Relaxed structures: PtZr on amorphous SiO2

The learned potential PET-MAD made the oxide and the electrode by melting and quenching. DFT then relaxed the atoms toward forces of 0.1 eV/Å.

A periodic stack of oxide and electrode (O68Pt32Si34Zr31), relaxed in r2SCAN:
165
Lattice="10.5 0 0 0 10.5 0 0 0 24.8042" pbc="T T T"
O 9.65 2.235 0.411
Si 7.315 4.594 0.352
Si 4.548 5.626 0.457
O 3.664 4.256 0.622
O 6.176 9.387 0.632
O 8.717 9.608 0.771
Si 4.846 10.323 0.855
O 6.029 5.302 0.964
Si 1.051 6.855 0.982
O 9.932 6.927 1.036
O 1.391 5.274 1.096
O 3.597 9.346 1.137
O 1.576 2.584 1.285
O 8.5 4.619 1.447
Si 2.321 4.031 1.515
O 3.997 6.745 1.458
Si 0.088 2.027 1.708
O 4.874 0.929 2.061
Si 9.128 5.97 2.073
Si 3.362 8.075 2.101
O 10.466 0.456 2.186
O 1.77 7.742 2.152
Si 9.007 10.175 2.274
O 7.972 0.874 2.63
O 7.892 6.775 2.707
O 10.003 2.995 2.858
O 2.668 4.038 3.106
O 10.255 5.688 3.186
O 6.354 2.773 3.374
Si 5.146 1.645 3.494
O 4.104 8.474 3.476
O 8.775 9.077 3.458
Si 7.447 1.645 3.952
Si 8.019 7.716 4.019
O 3.772 2.007 4.319
O 6.126 0.736 4.518
Si 10.078 2.968 4.469
Si 2.577 3.171 4.473
O 6.483 7.826 4.536
O 1.124 2.441 4.686
Si 10.301 5.906 4.791
Si 4.855 7.88 4.801
O 8.729 2.076 4.871
O 4.053 6.486 5.11
O 9.067 6.968 5.063
O 1.314 6.3 5.181
O 9.914 4.368 5.282
O 2.816 4.192 5.719
Si 2.742 5.939 6.016
O 4.647 8.877 6.059
Zr 4.163 0.409 6.646
Pt 7.735 8.437 7.781
Zr 2.512 3.681 8.017
Pt 1.934 1.133 8.083
Zr 5.117 7.873 8.118
Zr 9.886 2.312 8.204
Pt 9.84 10.045 8.222
Pt 4.935 2.307 8.319
Pt 2.758 6.392 8.263
Zr 7.989 5.803 8.353
Pt 10.38 6.922 8.512
Zr 1.883 8.92 8.509
Zr 7.058 0.456 8.807
Pt 7.528 3.206 8.886
Pt 4.252 10.149 9.102
Zr 5.11 4.766 9.449
Zr 8.751 8.295 10.24
Pt 0.812 2.814 10.324
Zr 0.317 0.16 10.595
Zr 3.477 1.929 10.656
Pt 6.004 7.091 10.652
Zr 0.138 5.569 10.78
Pt 2.803 4.576 10.923
Zr 3.283 7.297 10.928
Pt 7.908 5.175 10.953
Pt 6.034 2.51 11.102
Pt 7.931 0.161 11.326
Zr 8.901 2.734 11.464
Zr 5.455 9.616 11.511
Pt 2.782 9.882 11.624
Pt 0.434 8.144 11.922
Zr 5.066 4.642 12.659
Pt 1.136 1.172 12.973
Pt 2.162 6.186 13.129
Zr 7.59 7.031 13.052
Pt 4.793 7.377 13.326
Zr 1.14 3.735 13.383
Zr 6.696 1.602 13.496
Zr 9.512 9.879 13.527
Pt 8.764 4.605 13.564
Pt 6.602 9.512 13.937
Zr 3.713 0.997 13.976
Zr 2.287 8.712 14.108
Pt 9.254 1.988 14.39
Zr 10.446 6.508 14.683
Pt 4.754 3.292 15.063
Pt 6.37 5.827 15.244
Zr 3.566 5.787 15.398
Pt 8.186 7.985 15.597
Zr 0.927 1.318 15.754
Zr 7.331 3.349 15.753
Pt 0.287 9.269 15.892
Pt 5.676 0.737 16.022
Zr 5.289 8.417 16.004
Pt 10.007 4.233 16.13
Pt 2.206 3.65 16.159
Zr 8.161 0.036 16.417
Pt 3.025 10.215 16.365
Pt 2.295 7.61 16.779
Zr 8.256 5.929 17.248
Zr 3.934 2.009 17.403
Pt 10.136 7.64 17.85
Zr 1.191 5.461 17.878
O 8.19 0.197 18.402
O 10.288 1.394 19.239
O 2.652 1.528 19.518
O 7.682 6.351 19.485
Si 8.742 0.981 19.646
Si 8.618 7.822 19.551
O 5.172 2.108 19.7
O 7.867 2.346 19.869
Si 1.092 1.52 20.128
O 2.097 5.245 20.064
O 7.304 8.772 20.195
Si 6.474 2.779 20.506
O 6.277 4.374 20.457
Si 3.882 1.72 20.62
O 0.94 2.974 20.889
Si 7.216 5.627 20.864
O 8.716 0.21 21.106
O 1.161 0.282 21.14
O 9.341 8.064 21.071
Si 2.138 3.982 21.226
O 3.947 6.759 21.25
Si 2.415 6.337 21.333
O 3.462 3.072 21.417
O 4.186 0.457 21.539
O 8.591 5.069 21.532
Si 8.221 9.191 21.494
O 1.515 7.592 21.705
O 6.424 6.636 21.859
O 6.28 2.279 22.048
O 2.147 5.094 22.405
Si 4.991 7.103 22.446
Si 1.063 0.055 22.727
O 8.716 2.353 22.781
O 4.814 8.695 22.778
Si 4.045 10.12 22.925
Si 9.222 5.313 23.004
Si 0.606 7.794 23.05
O 9.967 6.699 23.108
O 7.731 9.026 23.062
O 0.065 9.338 23.104
O 2.476 9.976 23.217
O 0.71 1.513 23.335
Si 7.225 2.149 23.36
O 10.287 4.151 23.459
Si 10.027 2.565 23.685
O 4.616 6.215 23.748
O 7.919 5.449 23.938
O 7.217 0.755 24.094
O 4.582 0.485 24.19
O 1.523 7.486 24.364
O 6.85 3.185 24.534
Si 7.493 9.746 24.518

A periodic stack of oxide and electrode (O68Pt32Si34Zr31), relaxed in r2SCAN:
165
Lattice="10.5 0 0 0 10.5 0 0 0 26.7646" pbc="T T T"
O 2.3 6.943 0.316
O 6.933 7.266 0.43
O 5.424 5.083 0.848
Si 3.324 8.098 0.819
Si 5.157 3.51 1.091
O 6.609 2.79 1.198
O 9.294 3.432 1.226
O 7.281 9.804 1.185
Si 0.171 4.305 1.356
Si 5.917 6.503 1.436
O 4.604 7.445 1.563
O 1.496 3.426 1.667
O 2.61 9.084 1.861
Si 8.009 2.828 2.038
O 4.121 3.288 2.333
O 2.529 1.159 2.394
O 8.367 1.317 2.471
Si 2.602 2.751 2.64
O 10.437 5.34 2.572
Si 7.781 10.312 2.621
O 6.71 6.214 2.824
Si 2.357 10.178 3.017
O 8.909 9.292 3.157
O 7.68 3.752 3.324
O 0.87 9.976 3.588
O 6.475 10.265 3.583
Si 7.322 5.199 3.945
O 0.154 7.473 4.022
Si 10.283 5.91 4.08
Si 10.189 9.011 4.11
O 2.246 3.098 4.179
O 3.406 10.008 4.231
O 8.72 5.765 4.547
O 4.581 7.155 4.809
O 6.136 4.989 5.058
O 0.84 5.15 5.059
Si 6.529 10.381 5.203
Si 2.019 4.093 5.435
O 7.932 0.625 5.473
Si 4.792 5.723 5.577
O 9.819 9.335 5.645
O 5.206 0.678 5.73
O 3.473 4.826 5.684
Si 3.718 10.482 5.745
O 6.395 8.866 5.865
Si 5.026 8.033 6.138
O 0.008 1.288 6.228
Si 9.284 0.216 6.323
O 2.626 0.953 6.34
O 3.904 9.091 6.618
O 1.598 3.285 6.798
O 5.113 6.581 7.029
Si 1.344 1.565 7.213
O 8.75 0.12 7.814
Zr 9.059 1.621 9.135
Zr 1.103 3.92 9.056
Pt 8.904 4.284 9.171
Zr 4.737 5.646 9.241
Pt 1.983 6.449 9.25
Pt 1.311 1.159 9.517
Zr 4.809 1.008 9.635
Pt 6.351 3.344 9.853
Pt 10.043 9.278 9.85
Pt 3.514 3.313 10.195
Pt 7.101 6.06 10.441
Zr 9.925 6.64 10.419
Zr 2.018 8.811 10.705
Pt 7.333 0.967 11.01
Zr 7.34 8.724 11.123
Pt 4.712 7.501 11.169
Pt 0.66 3.058 11.615
Zr 2.614 5.612 11.677
Zr 8.521 3.467 11.777
Zr 10.017 0.405 11.943
Pt 4.969 10.233 11.855
Zr 2.646 1.067 12.046
Zr 5.295 2.829 12.291
Pt 8.726 5.881 12.757
Pt 0.738 7.131 12.851
Zr 5.937 5.887 13.052
Pt 2.795 3.274 13.495
Zr 3.517 8.457 13.639
Pt 6.2 8.523 13.636
Pt 1.222 9.747 13.559
Zr 7.277 0.615 13.745
Pt 9.574 2.108 14.101
Zr 0.388 4.655 14.104
Pt 4.596 1.177 14.432
Pt 2.916 5.925 14.372
Zr 8.593 7.787 14.47
Zr 7.825 3.931 15.079
Zr 1.558 1.397 15.211
Pt 9.534 10.029 15.224
Zr 4.729 3.853 15.342
Zr 0.951 7.764 15.752
Pt 6.522 6.632 15.858
Zr 5.758 9.603 16.114
Pt 2.981 9.571 16.202
Pt 2.236 4.024 16.261
Pt 6.359 2.081 16.507
Pt 9.251 5.957 16.49
Pt 10.122 3.337 16.634
Zr 3.926 6.614 16.695
Zr 8.72 1.16 17.178
Pt 3.739 1.576 17.188
Zr 8.404 8.271 17.715
Pt 0.292 9.955 17.746
Zr 6.628 5.003 18.044
Zr 0.883 5.388 18.076
Zr 1.395 2.013 18.247
Pt 3.867 4.227 18.439
Pt 2.175 7.73 18.461
Pt 5.737 7.703 18.481
Pt 6.669 10.296 18.554
Zr 3.846 9.925 18.812
Zr 5.668 2.273 19.116
O 9.54 7.125 19.438
Si 0.258 8.479 19.533
O 7.853 5.009 19.688
Zr 3.923 6.383 19.897
O 2.66 0.176 20.32
Si 9.053 5.821 20.308
O 10.459 4.847 20.38
O 1.043 2.283 20.46
O 10.304 8.866 21.089
Si 0.176 3.463 21.236
Si 1.891 1.08 21.331
O 9.23 2.849 21.476
O 6.675 2.433 21.773
O 8.748 6.236 21.839
O 8.674 0.32 22.076
Si 8.205 1.844 22.196
O 2.938 1.959 22.2
O 0.8 0.424 22.341
Si 10.025 9.898 22.264
O 3.669 6.954 22.352
O 6.42 7.321 22.61
O 0.966 3.657 22.652
O 3.429 4.487 22.832
Si 7.634 6.279 22.99
Si 2.471 3.204 23.101
O 6.95 4.82 23.215
Si 4.968 7.567 23.238
Si 6.642 3.235 23.277
Si 3.364 5.867 23.646
O 9.833 9.079 23.643
O 7.968 2.378 23.746
O 4.61 9.052 23.715
O 5.341 2.961 24.156
O 8.4 6.866 24.286
O 4.675 6.453 24.437
O 2.737 2.741 24.628
O 2.129 5.796 24.666
Si 9.438 8.02 24.792
O 4.406 0.712 25.142
Si 4.225 2.299 25.131
Si 4.739 9.653 25.228
O 0.281 7.364 25.373
O 6.253 9.337 25.643
Si 1.293 6.293 25.997
O 8.748 8.787 26.029
O 3.734 8.943 26.262
O 4.382 2.902 26.593
O 0.477 5.097 26.725
Si 7.304 8.777 26.729

A periodic stack of oxide and electrode (O68Pt32Si34Zr31), relaxed in r2SCAN:
165
Lattice="10.5 0 0 0 10.5 0 0 0 27.5726" pbc="T T T"
O 4.826 1.792 0.104
O 7.981 8.899 0.631
Si 9.379 8.067 0.786
O 2.705 0.695 1.111
Si 6.497 9.316 1.105
Si 5.407 1.707 1.603
O 9.484 6.664 1.633
O 10.29 9.074 1.626
O 6.253 0.331 1.756
O 6.026 3.152 2.123
O 6.17 8.132 2.136
O 0.563 0.871 2.32
O 1.59 6.444 2.289
O 3.78 4.806 2.396
Si 2.169 1.192 2.594
O 4.088 2.023 2.669
Si 0.038 6.119 2.761
Si 10.169 10.154 2.786
Si 4.669 3.59 2.987
O 10.422 4.516 2.984
Si 2.96 6.067 3.079
O 8.681 0.183 3.257
O 1.764 2.66 3.256
O 4 7.3 3.251
Si 5.525 7.764 3.534
O 2.628 0.086 3.741
Si 0.393 3.277 3.925
O 0.293 9.469 4.112
O 9.52 2.439 4.23
O 10.179 6.792 4.194
O 6.372 6.614 4.33
O 5.658 9.121 4.437
O 4.932 3.915 4.532
Si 8.583 1.158 4.579
O 2.479 5.69 4.554
O 7.012 1.481 4.975
Si 2.985 10.495 5.307
O 4.149 1.149 5.413
O 0.962 3.697 5.394
Si 0.062 9.801 5.659
O 9.329 0.352 5.805
Si 10.013 6.852 5.811
Si 1.869 4.957 5.857
Si 6.808 6.527 5.908
Si 5.683 1.402 5.954
Si 5.334 9.104 6.034
O 3.7 9.184 6.005
Si 4.83 4.149 6.147
O 8.423 6.425 6.068
O 1.523 10.493 6.19
O 10.222 8.384 6.349
O 0.74 5.982 6.477
O 3.288 4.483 6.579
O 5.951 5.287 6.587
O 6.124 7.838 6.62
O 5.472 2.781 6.755
O 5.903 10.474 6.799
Zr 1.443 10.449 8.737
Zr 5.901 0.051 9.244
Pt 9.007 6.069 9.178
Zr 6.331 5.328 9.346
Pt 1.795 3.607 9.464
Pt 7.159 8.135 9.578
Pt 6.918 2.666 9.732
Zr 9.44 3.455 9.663
Pt 10.045 8.525 9.678
Pt 2.49 8.187 9.791
Pt 9.932 0.793 10.058
Pt 3.732 5.609 10.213
Pt 3.431 0.289 10.332
Zr 1.039 6.003 10.351
Zr 4.314 2.904 10.501
Zr 4.914 8.025 11.144
Zr 1.311 2.121 11.518
Zr 8.073 9.649 11.548
Pt 5.961 0.869 11.7
Zr 8.608 6.357 11.72
Zr 1.014 9.03 11.927
Pt 5.955 5.48 11.999
Pt 9.877 4.073 12.308
Zr 7.287 3.217 12.393
Pt 9.226 1.294 12.665
Zr 3.298 5.351 13.038
Pt 0.746 6.465 13.077
Zr 3.474 0.406 13.154
Pt 4.574 2.975 13.21
Pt 5.656 9.39 13.44
Pt 9.081 8.301 13.62
Pt 3.046 8.031 13.712
Zr 6.423 7.052 14.16
Zr 0.603 1.284 14.495
Pt 0.891 4.009 14.567
Zr 7.796 0.083 14.738
Pt 8.71 2.981 14.834
Zr 9.127 5.813 15.105
Pt 5.32 1.194 15.203
Zr 0.696 8.97 15.246
Zr 6.255 3.968 15.457
Zr 3.076 3.185 15.691
Pt 4.377 6.061 15.719
Pt 2.788 0.412 15.916
Zr 1.731 6.199 15.918
Zr 4.554 8.888 15.963
Pt 8.284 8.371 16.289
Pt 9.693 0.461 16.793
Pt 7.386 1.966 17.128
Zr 10.266 3.271 17.133
Zr 6.493 6.747 17.464
Pt 2.403 8.659 17.692
Zr 4.713 1.418 17.809
Pt 8.845 5.546 17.815
Pt 4.926 4.316 17.91
Zr 10.367 7.925 17.972
Pt 2.414 3.074 18.245
Zr 1.327 0.627 18.253
Pt 0.952 5.42 18.331
Zr 7.47 10.071 18.353
Pt 5.059 8.95 18.518
Zr 3.372 6.343 18.743
Zr 7.251 3.801 18.894
O 7.999 10.227 20.29
Si 0.46 9.063 20.398
O 0.699 0.335 20.494
O 1.932 8.734 21.097
O 7.341 7.831 21.151
O 3.122 6.402 21.278
Si 8.237 9.193 21.479
O 5.602 5.813 21.648
O 4.677 8.353 21.598
O 9.822 8.836 21.617
O 1.255 2.59 21.76
Si 3.092 7.985 21.832
Si 0.775 1.055 21.949
Si 5.995 7.397 21.905
O 3.501 3.949 22.055
Si 4.116 5.423 22.191
Si 2.073 3.568 22.75
O 9.931 0.917 22.918
O 7.661 9.69 22.938
O 1.673 0.238 23.088
O 1.221 4.905 23.182
O 2.761 7.997 23.421
O 6.26 7.551 23.501
O 4.096 5.843 23.765
Si 0.367 0.212 24.109
O 2.388 2.799 24.138
Si 6.999 8.84 24.142
Si 3.298 7.008 24.584
Si 0.845 5.427 24.697
O 10.134 6.518 24.658
O 0.016 9.257 24.706
O 5.891 9.708 24.956
O 8.144 8.267 25.127
O 0.517 1.308 25.312
O 2.093 6.247 25.345
Si 9.717 7.966 25.306
Si 1.448 2.64 25.45
O 0.612 4.051 25.575
O 4.107 7.883 25.669
Si 4.745 9.326 26.04
O 3.597 10.478 26.216
O 2.437 2.376 26.698
O 9.985 7.83 26.893
Si 3.353 1.186 27.286
O 5.463 9.204 27.471
